Relaxed crystal structures

Ba2PrMoO6 (C2/m), relaxed in r2SCAN+U:
{"group": "C2/m", "cell": {"a": 10.403, "b": 6.102, "c": 6.15, "beta": 125.69}, "sites": [["Ba", "4i", 0.2476, 0, 0.7391], ["Pr", "2a", 0, 0, 0], ["Mo", "2d", 0, 0.5, 0.5], ["O", "4i", 0.2787, 0, 0.2144], ["O", "8j", 0.0362, 0.2669, 0.3074]]}

Pr2Mo2O7 (I41/a), relaxed in r2SCAN+U:
{"group": "I4_1/a", "origin": 2, "cell": {"a": 7.485, "c": 10.567}, "sites": [["Pr", "8c", 0, 0, 0], ["Mo", "8d", 0, 0, 0.5], ["O", "4a", 0, 0.25, 0.125], ["O", "8e", 0, 0.25, 0.4203], ["O", "16f", 0.2052, 0.0429, 0.6317]]}

Mo2O5 (Fddd), relaxed in r2SCAN+U:
{"group": "Fddd", "origin": 1, "cell": {"a": 12.814, "b": 7.21, "c": 18.291}, "sites": [["Mo", "16c", 0.125, 0.125, 0.125], ["Mo", "16e", 0.3091, 0, 0], ["O", "16g", 0, 0, 0.0972], ["O", "32h", 0.2249, -0.0618, 0.0723], ["O", "32h", 0.3809, 0.1941, 0.0334]]}

Mo2O5 (P21/m), relaxed in r2SCAN+U:
{"group": "P2_1/m", "cell": {"a": 7.582, "b": 7.047, "c": 8.114, "beta": 90.51}, "sites": [["Mo", "2e", 0.1199, 0.25, 0.2572], ["Mo", "2e", 0.6194, 0.25, 0.2431], ["Mo", "2e", 0.8764, 0.25, 0.8682], ["Mo", "2e", 0.3741, 0.25, 0.6296], ["O", "2e", 0.3544, 0.25, 0.2101], ["O", "2e", 0.8822, 0.25, 0.2878], ["O", "2e", 0.0616, 0.25, 1.0024], ["O", "2e", 0.5572, 0.25, 0.4966], ["O", "2e", 0.6882, 0.25, 0.9922], ["O", "2e", 0.1808, 0.25, 0.504], ["O", "4f", 0.1207, 0.5434, 0.2563], ["O", "4f", 0.6216, 0.5456, 0.2451]]}
